Relaxed structures from a DFT study of gaseous PtMe2(cod); name: (1,5-cyclooctadiene)dimethylplatinum

They can include metastable forms and fragments. An ion may have rearranged or come apart. Learned potentials proposed many of the starting structures.

The cation of PtMe2(cod) (10 C, 18 H and 1 Pt atoms, charge +1, doublet), relaxed in ωB97X-D3(BJ):
29
pbc="F F F"
Pt 0.18 0.691 -0.85
C 1.694 0.787 -2.213
H 2.18 1.761 -2.031
H 2.441 -0.016 -2.171
H 1.178 0.766 -3.188
C -0.902 2.271 -1.553
H -0.176 3.102 -1.577
H -1.781 2.563 -0.964
H -1.213 1.973 -2.569
C -0.224 0.14 2.244
C 1.273 -0.016 1.918
C 1.569 -0.469 0.508
C 0.855 -1.411 -0.222
C -0.314 -2.216 0.313
C -1.684 -1.57 0.036
C -1.707 -0.064 0.148
C -1.04 0.702 1.095
H -0.325 0.821 3.101
H -0.661 -0.815 2.564
H 1.784 0.947 2.071
H 1.745 -0.722 2.624
H 2.563 -0.198 0.134
H 1.326 -1.788 -1.136
H -0.17 -2.393 1.387
H -0.294 -3.207 -0.162
H -2.446 -1.988 0.717
H -2.015 -1.832 -0.98
H -2.503 0.43 -0.42
H -1.335 1.754 1.178

The anion of PtMe2(cod) (10 C, 18 H and 1 Pt atoms, charge -1, doublet), relaxed in ωB97X-D3(BJ):
29
pbc="F F F"
Pt 0.162 0.629 -0.787
C 1.469 0.727 -2.427
H 2.009 1.694 -2.44
H 2.234 -0.075 -2.416
H 0.93 0.653 -3.391
C -0.662 2.419 -1.512
H 0.072 3.249 -1.492
H -1.548 2.75 -0.935
H -0.98 2.305 -2.566
C -0.296 0.158 2.237
C 1.217 -0.037 2.007
C 1.569 -0.357 0.564
C 0.864 -1.322 -0.228
C -0.235 -2.221 0.345
C -1.652 -1.66 0.116
C -1.697 -0.142 0.064
C -1.022 0.703 1.004
H -0.442 0.856 3.08
H -0.761 -0.789 2.563
H 1.736 0.899 2.271
H 1.609 -0.814 2.703
H 2.608 -0.139 0.284
H 1.428 -1.764 -1.057
H -0.059 -2.396 1.421
H -0.165 -3.219 -0.123
H -2.349 -2.062 0.888
H -2.025 -2.031 -0.853
H -2.573 0.276 -0.449
H -1.44 1.709 1.13
